Relaxed structures: Fm-3m SrF2(110) on Pm-3m BaZrO3(110)

1 cell of SrF2(110) on 1 of BaZrO3(110), with [1-10] along [001]; the film is strained by +2.7% and +2.7% in the plane and −2.4% along its normal. The learned potential PET-MAD placed the film on the substrate, for up to three pairs of terminations. DFT then relaxed up to 6 Å on each side of the interface, with the rest of the substrate held and the rest of the film rigid, and the same atoms of each slab alone.

The interface (7 Ba, 18 F, 21 O, 9 Sr and 7 Zr atoms), relaxed in r2SCAN+rVV10:
62
Lattice="4.1947 0 0 0 5.9322 0 0 0 51.2" pbc="T T F"
O 2.1 4.788 6.535
Ba 0.002 0.053 7.529
O 0.003 2.798 7.476
Zr 2.099 3.191 7.601
O 2.098 1.334 8.923
O 2.096 4.259 9.249
Zr 2.097 0.036 10.533
O 0.001 5.914 10.531
Ba 0.001 2.973 10.579
O 2.097 1.483 12.031
O 2.097 4.449 12.031
Ba 0 0 13.514
O 0 2.966 13.514
Zr 2.097 2.966 13.514
O 2.097 1.483 14.997
O 2.097 4.449 14.997
O 0 0 16.48
Zr 2.097 0 16.48
Ba 0 2.966 16.48
O 2.097 1.483 17.963
O 2.097 4.449 17.963
Ba 0 0 19.446
O 0 2.966 19.446
Zr 2.097 2.966 19.446
O 2.097 1.483 20.929
O 2.097 4.449 20.929
Zr 2.095 0.011 22.428
O 4.194 0.01 22.412
Ba 4.194 2.979 22.365
O 2.099 4.271 23.71
O 2.095 1.296 24.067
O 4.193 2.869 25.314
Zr 2.096 3.063 25.295
Ba 4.187 0.072 25.526
O 2.09 4.653 26.543
F 2.099 1.824 27.183
Sr 2.061 3.752 28.642
F 4.158 4.751 29.083
F 2.053 2.035 30.581
Sr 4.153 0.49 30.777
F 2.057 5.129 30.879
F 4.151 2.026 32.703
Sr 2.053 3.486 32.699
F 4.152 4.928 32.746
Sr 4.15 0.512 34.709
F 2.053 1.968 34.709
F 2.053 4.988 34.709
F 4.15 2.022 36.702
Sr 2.053 3.478 36.702
F 4.15 4.934 36.702
Sr 4.15 0.512 38.695
F 2.053 1.968 38.695
F 2.053 4.988 38.695
F 4.151 2.015 40.701
Sr 2.052 3.478 40.661
F 4.151 4.939 40.7
F 2.053 1.966 42.656
F 2.053 4.99 42.655
Sr 4.148 0.513 42.758
Sr 2.053 3.478 44.51
F 4.154 2.126 44.644
F 4.152 4.83 44.639

The strained slab of Fm-3m SrF2(110) alone (18 F and 9 Sr atoms), relaxed in r2SCAN+rVV10:
27
Lattice="4.1947 0 0 0 5.9322 0 0 0 30.24" pbc="T T F"
F 4.145 2.134 7.177
F 4.144 4.84 7.183
Sr 2.045 3.486 7.312
Sr 4.14 0.521 9.059
F 2.045 1.972 9.166
F 2.046 4.998 9.167
F 4.142 2.025 11.123
F 4.143 4.948 11.123
Sr 2.046 3.486 11.163
Sr 4.143 0.52 13.128
F 2.045 1.976 13.128
F 2.045 4.996 13.128
F 4.143 2.03 15.121
Sr 2.045 3.486 15.121
F 4.142 4.942 15.121
Sr 4.143 0.52 17.114
F 2.045 1.976 17.114
F 2.045 4.996 17.114
F 4.143 2.023 19.12
Sr 2.044 3.486 19.08
F 4.143 4.947 19.119
F 2.045 1.974 21.076
F 2.046 4.998 21.074
Sr 4.141 0.52 21.177
Sr 2.045 3.486 22.929
F 4.146 2.134 23.063
F 4.144 4.838 23.058
